Relaxed crystal structures

LaFeTeO6 (P-31c), relaxed in r2SCAN+U:
{"group": "P-31c", "cell": {"a": 5.22, "c": 10.386}, "sites": [["La", "2b", 0, 0, 0], ["Fe", "2c", "1/3", "2/3", 0.25], ["Te", "2d", "2/3", "1/3", 0.25], ["O", "12i", 0.0144, 0.379, 0.645]]}
